Relaxed structures from a DFT study of the N-terminated rock-salt TaN(111) / bcc W(110) junction

They can include metastable forms and reference structures, such as a clean host or a free molecule. Learned potentials proposed many of the starting structures, and made any amorphous part.

The stack (20 N, 20 Ta and 30 W atoms), relaxed in r2SCAN under constraints:
70
Lattice="5.4368 0 0 -2.7184 7.7673 0 0 0 33" pbc="T T F"
Ta 1.865 0 6.5
Ta 4.583 1.553 6.5
Ta 1.865 3.107 6.5
Ta -0.854 4.66 6.5
Ta 1.865 6.214 6.5
N 3.67 0 7.761
N 0.952 1.553 7.761
N 3.67 3.107 7.761
N 0.952 4.66 7.761
N -1.766 6.214 7.761
Ta 0.039 0 9.022
Ta 2.758 1.553 9.022
Ta 0.039 3.107 9.022
Ta 2.758 4.66 9.022
Ta 0.039 6.214 9.022
N 4.51 1.521 10.224
N -0.92 4.756 10.237
N 1.743 6.149 10.242
N 1.994 0.027 10.287
N 1.983 3.093 10.306
Ta 0.912 1.538 11.514
Ta -1.903 6.358 11.485
Ta 3.922 3.137 11.583
Ta 0.884 4.552 11.562
Ta 1.146 7.756 11.666
N -0.019 6.314 12.625
N 2.787 4.595 12.691
N 2.817 1.601 12.783
N 0.21 0.127 13.01
N 0.179 2.884 12.979
Ta -0.678 4.685 13.881
Ta 1.913 6.136 13.928
Ta -0.623 7.728 14.194
Ta 1.878 2.918 14.343
Ta 4.458 1.417 14.437
N 3.741 3.278 14.934
N -1.695 6.091 14.986
N 0.978 4.613 15.207
N 0.916 1.376 15.436
N 1.222 7.368 15.539
W 2.436 0.673 16.837
W 0.757 3.207 16.917
W 3.456 3.195 16.98
W -1.29 5.826 16.97
W 1.528 5.803 16.962
W 5.153 0.62 17.066
W 1.588 1.91 19.205
W 4.297 1.894 19.2
W -0.233 4.496 19.192
W 2.477 4.49 19.22
W -2.058 7.088 19.206
W 0.647 7.075 19.198
W 2.476 0.62 21.446
W 5.191 0.616 21.449
W 0.656 3.206 21.439
W 1.569 5.793 21.445
W 3.38 3.213 21.453
W -1.146 5.793 21.452
W 1.569 1.91 23.699
W 4.288 1.91 23.699
W -0.243 4.499 23.699
W 2.476 4.499 23.699
W -2.055 7.088 23.699
W 0.663 7.088 23.699
W 2.476 0.615 25.948
W 5.194 0.615 25.948
W 0.663 3.204 25.948
W 3.382 3.204 25.948
W -1.149 5.793 25.948
W 1.569 5.793 25.948

The stack (20 N, 20 Ta and 30 W atoms), relaxed in r2SCAN under constraints:
70
Lattice="5.4368 0 0 -2.7184 7.7673 0 0 0 33" pbc="T T F"
Ta 1.865 0 6.5
Ta 4.583 1.553 6.5
Ta 1.865 3.107 6.5
Ta -0.854 4.66 6.5
Ta 1.865 6.214 6.5
N 3.67 0 7.761
N 0.952 1.553 7.761
N 3.67 3.107 7.761
N 0.952 4.66 7.761
N -1.766 6.214 7.761
Ta 0.039 0 9.022
Ta 2.758 1.553 9.022
Ta 0.039 3.107 9.022
Ta 2.758 4.66 9.022
Ta 0.039 6.214 9.022
N 1.798 0.097 10.237
N 4.461 1.49 10.242
N -0.93 4.626 10.226
N 1.994 3.133 10.288
N 1.986 6.201 10.306
Ta 0.814 1.698 11.486
Ta 0.913 4.648 11.51
Ta -1.515 6.245 11.581
Ta 0.884 7.658 11.559
Ta 3.862 3.095 11.671
N 2.699 1.651 12.626
N -2.65 7.701 12.691
N 2.816 4.71 12.781
N 0.213 3.236 13.007
N 0.181 5.992 12.977
Ta 2.041 0.024 13.882
Ta 4.633 1.476 13.927
Ta 2.095 3.068 14.194
Ta 1.881 6.025 14.341
Ta -0.977 4.521 14.431
N -1.692 6.383 14.934
N 1.023 1.43 14.986
N 0.98 7.721 15.205
N 0.916 4.488 15.435
N 3.944 2.709 15.538
W 2.438 3.782 16.835
W 0.76 6.317 16.918
W 4.248 1.145 16.961
W 1.431 1.168 16.969
W -1.979 6.305 16.98
W -0.282 3.73 17.064
W 0.663 2.431 19.204
W 3.368 2.418 19.196
W -1.138 5.003 19.198
W 1.59 5.02 19.204
W -0.231 7.606 19.191
W 2.479 7.6 19.219
W 4.289 1.135 21.444
W -0.244 3.726 21.447
W 2.478 3.729 21.445
W 0.658 6.315 21.438
W 1.575 1.135 21.45
W -2.055 6.322 21.452
W 0.665 2.43 23.697
W 3.384 2.43 23.697
W -1.147 5.019 23.697
W 1.572 5.019 23.697
W -0.241 7.608 23.697
W 2.478 7.608 23.697
W 1.572 1.135 25.946
W 4.29 1.135 25.946
W -0.241 3.725 25.946
W 2.478 3.725 25.946
W -2.053 6.314 25.946
W 0.665 6.314 25.946

The stack (20 N, 20 Ta and 30 W atoms), relaxed in r2SCAN under constraints:
70
Lattice="5.4368 0 0 -2.7184 7.7673 0 0 0 33" pbc="T T F"
Ta 1.865 0 6.5
Ta 4.583 1.553 6.5
Ta 1.865 3.107 6.5
Ta -0.854 4.66 6.5
Ta 1.865 6.214 6.5
N 3.67 0 7.761
N 0.952 1.553 7.761
N 3.67 3.107 7.761
N 0.952 4.66 7.761
N -1.766 6.214 7.761
Ta 0.039 0 9.022
Ta 2.758 1.553 9.022
Ta 0.039 3.107 9.022
Ta 2.758 4.66 9.022
Ta 0.039 6.214 9.022
N 1.788 3.073 10.226
N 1.798 6.311 10.237
N -0.977 7.705 10.242
N 4.712 1.581 10.288
N -0.734 4.648 10.306
Ta 3.532 0.145 11.486
Ta 3.63 3.096 11.511
Ta 1.203 4.693 11.581
Ta -1.835 6.106 11.56
Ta 1.142 1.542 11.672
N -0.021 0.098 12.626
N 0.068 6.149 12.691
N 0.096 3.158 12.781
N 2.931 1.683 13.007
N 2.899 4.44 12.977
Ta 2.039 6.239 13.882
Ta -0.805 7.691 13.927
Ta 4.812 1.515 14.195
Ta -0.838 4.472 14.343
Ta 1.739 2.968 14.43
N 1.026 4.831 14.934
N 1.021 7.644 14.987
N -1.739 6.169 15.205
N 3.632 2.935 15.434
N 1.225 1.158 15.538
W -0.283 2.232 16.835
W 3.475 4.769 16.918
W 0.737 4.755 16.98
W -1.191 7.362 16.961
W 1.429 7.386 16.97
W 2.434 2.18 17.064
W 0.646 0.869 19.197
W 3.378 0.882 19.205
W -1.132 3.471 19.204
W 1.577 3.455 19.198
W -0.243 6.051 19.22
W 2.485 6.057 19.191
W -0.244 2.179 21.445
W 2.471 2.176 21.448
W 3.374 4.765 21.438
W -1.15 7.352 21.444
W 0.661 4.772 21.453
W 1.572 7.352 21.451
W 0.663 0.879 23.697
W 3.382 0.879 23.697
W -1.149 3.468 23.697
W 1.569 3.468 23.697
W -0.243 6.057 23.697
W 2.475 6.057 23.697
W -0.243 2.174 25.946
W 2.475 2.174 25.946
W 0.663 4.763 25.946
W 3.382 4.763 25.946
W -1.149 7.352 25.946
W 1.569 7.352 25.946

The stack (20 N, 20 Ta and 30 W atoms), relaxed in r2SCAN under constraints:
70
Lattice="5.4368 0 0 -2.7184 7.7673 0 0 0 33" pbc="T T F"
Ta 1.865 0 6.5
Ta 4.583 1.553 6.5
Ta 1.865 3.107 6.5
Ta -0.854 4.66 6.5
Ta 1.865 6.214 6.5
N 3.67 0 7.761
N 0.952 1.553 7.761
N 3.67 3.107 7.761
N 0.952 4.66 7.761
N -1.766 6.214 7.761
Ta 0.039 0 9.022
Ta 2.758 1.553 9.022
Ta 0.039 3.107 9.022
Ta 2.758 4.66 9.022
Ta 0.039 6.214 9.022
N 4.514 1.573 10.169
N 1.995 0.049 10.325
N 2.011 3.069 10.327
N -0.938 4.718 10.265
N 1.762 6.117 10.278
Ta -1.835 6.343 11.425
Ta 3.914 0.014 11.536
Ta 0.879 1.569 11.485
Ta 0.858 4.498 11.464
Ta 3.907 3.105 11.586
N 2.786 1.557 12.739
N 0.1 6.195 12.723
N 2.839 4.644 12.817
N 0.159 0.042 12.927
N 0.171 3.046 12.993
Ta -0.739 7.745 14.136
Ta 1.983 3.108 14.215
Ta -0.748 4.644 14.223
Ta 1.973 6.196 14.181
Ta 4.733 1.538 14.322
N 2.86 1.501 15.29
N 0.157 6.251 15.261
N -2.499 7.677 15.47
N 0.23 3.112 15.588
N 2.833 4.669 15.559
W 0.512 1.205 17.148
W 3.274 1.266 17.219
W -1.132 3.844 17.153
W 1.571 3.79 17.215
W -0.162 6.382 17.225
W 2.522 6.358 17.157
W -0.276 2.51 19.419
W 2.441 2.53 19.416
W 0.66 5.091 19.419
W 3.371 5.107 19.429
W -1.176 7.702 19.412
W 1.554 7.689 19.437
W 0.646 1.221 21.659
W 3.362 1.212 21.668
W -1.168 3.808 21.662
W 1.55 3.808 21.668
W -0.264 6.402 21.671
W 2.456 6.396 21.658
W -0.263 2.513 23.917
W 2.456 2.513 23.917
W 0.643 5.102 23.917
W 3.362 5.102 23.917
W -1.169 7.691 23.917
W 1.549 7.691 23.917
W 0.643 1.218 26.166
W 3.362 1.218 26.166
W -1.169 3.808 26.166
W 1.549 3.808 26.166
W -0.263 6.397 26.166
W 2.456 6.397 26.166

The stack (20 N, 20 Ta and 30 W atoms), relaxed in r2SCAN under constraints:
70
Lattice="5.4368 0 0 -2.7184 7.7673 0 0 0 33" pbc="T T F"
Ta 1.865 0 6.5
Ta 4.583 1.553 6.5
Ta 1.865 3.107 6.5
Ta -0.854 4.66 6.5
Ta 1.865 6.214 6.5
N 3.67 0 7.761
N 0.952 1.553 7.761
N 3.67 3.107 7.761
N 0.952 4.66 7.761
N -1.766 6.214 7.761
Ta 0.039 0 9.022
Ta 2.758 1.553 9.022
Ta 0.039 3.107 9.022
Ta 2.758 4.66 9.022
Ta 0.039 6.214 9.022
N -0.969 4.755 10.236
N 1.791 0.012 10.265
N 4.495 1.433 10.26
N 1.99 3.116 10.278
N 1.998 6.226 10.344
Ta 0.904 4.616 11.401
Ta 0.884 1.657 11.47
Ta 3.87 3.097 11.508
Ta 0.853 7.643 11.585
Ta -1.618 6.259 11.743
N 2.781 1.643 12.7
N 2.732 4.604 12.692
N 5.414 0.045 12.803
N 0.213 3.129 12.885
N 0.366 6.058 12.964
Ta 1.959 0.014 13.902
Ta -0.806 4.598 14.003
Ta 4.493 1.695 14.235
Ta 2.108 3.14 14.215
Ta 2.083 6.077 14.262
N 0.9 1.55 15.045
N 1.154 7.707 15.111
N 0.693 4.626 15.399
N 3.156 4.559 15.457
N -1.298 6.877 15.644
W -0.061 0.265 16.703
W 0.768 2.786 16.733
W 3.51 2.825 16.791
W 2.725 0.195 16.887
W -0.893 5.335 16.907
W 1.802 5.323 16.989
W 1.766 1.527 19.052
W 4.518 1.525 19.065
W -0.025 4.103 19.142
W 2.703 4.091 19.12
W -1.837 6.71 19.081
W 0.887 6.723 19.085
W -0.018 0.233 21.33
W 2.699 0.236 21.336
W 0.895 2.815 21.341
W 3.607 2.811 21.349
W -0.916 5.409 21.338
W 1.805 5.41 21.348
W 1.798 1.526 23.591
W 4.516 1.526 23.591
W -0.015 4.115 23.591
W 2.704 4.115 23.591
W -1.827 6.704 23.591
W 0.891 6.704 23.591
W -0.015 0.231 25.84
W 2.704 0.231 25.84
W 0.891 2.82 25.84
W 3.61 2.82 25.84
W -0.921 5.409 25.84
W 1.798 5.409 25.84

One of the parted halves (20 N and 20 Ta atoms), relaxed in r2SCAN with the first 15 atoms held:
40
Lattice="5.4368 0 0 -2.7184 7.7673 0 0 0 33" pbc="T T F"
Ta 1.865 0 6.5
Ta 4.583 1.553 6.5
Ta 1.865 3.107 6.5
Ta -0.854 4.66 6.5
Ta 1.865 6.214 6.5
N 3.67 0 7.761
N 0.952 1.553 7.761
N 3.67 3.107 7.761
N 0.952 4.66 7.761
N -1.766 6.214 7.761
Ta 0.039 0 9.022
Ta 2.758 1.553 9.022
Ta 0.039 3.107 9.022
Ta 2.758 4.66 9.022
Ta 0.039 6.214 9.022
N -0.858 4.664 10.171
N 4.699 1.593 10.28
N 1.757 3.252 10.286
N 1.882 6.167 10.335
N -0.961 7.617 10.256
Ta 3.618 0.118 11.398
Ta 1.16 1.529 11.444
Ta 3.623 3.129 11.465
Ta 0.747 4.71 11.678
Ta -1.712 6.067 11.667
N 0.081 0.002 12.734
N 2.805 1.594 12.836
N 0.072 2.967 12.77
N 2.563 4.6 12.835
N 0.147 6.41 12.828
Ta -0.904 4.703 13.918
Ta 4.547 1.574 14.25
Ta -0.913 7.631 14.205
Ta 1.847 3.09 14.326
Ta 1.76 6.135 14.285
N 3.65 0.024 15.069
N 0.926 1.513 15.055
N 3.634 3.074 15.07
N 0.899 4.61 15.108
N -1.866 6.227 15.098

One of the parted halves (30 W atoms), relaxed in r2SCAN with the first 12 atoms held:
30
Lattice="5.4368 0 0 -2.7184 7.7673 0 0 0 33" pbc="T T F"
W 1.569 1.91 23.699
W 4.288 1.91 23.699
W -0.243 4.499 23.699
W 2.476 4.499 23.699
W -2.055 7.088 23.699
W 0.663 7.088 23.699
W 2.476 0.615 25.948
W 5.194 0.615 25.948
W 0.663 3.204 25.948
W 3.382 3.204 25.948
W -1.149 5.793 25.948
W 1.569 5.793 25.948
W 2.474 0.616 17.017
W 5.193 0.616 17.018
W 0.662 3.205 17.018
W 3.38 3.205 17.017
W -1.15 5.794 17.018
W 1.568 5.794 17.018
W 1.569 1.91 19.193
W 4.287 1.91 19.193
W -0.244 4.499 19.193
W 2.475 4.499 19.193
W -2.056 7.088 19.193
W 0.662 7.088 19.193
W 2.475 0.615 21.447
W 5.193 0.615 21.447
W 0.662 3.204 21.447
W 3.381 3.204 21.447
W -1.15 5.793 21.447
W 1.569 5.793 21.447
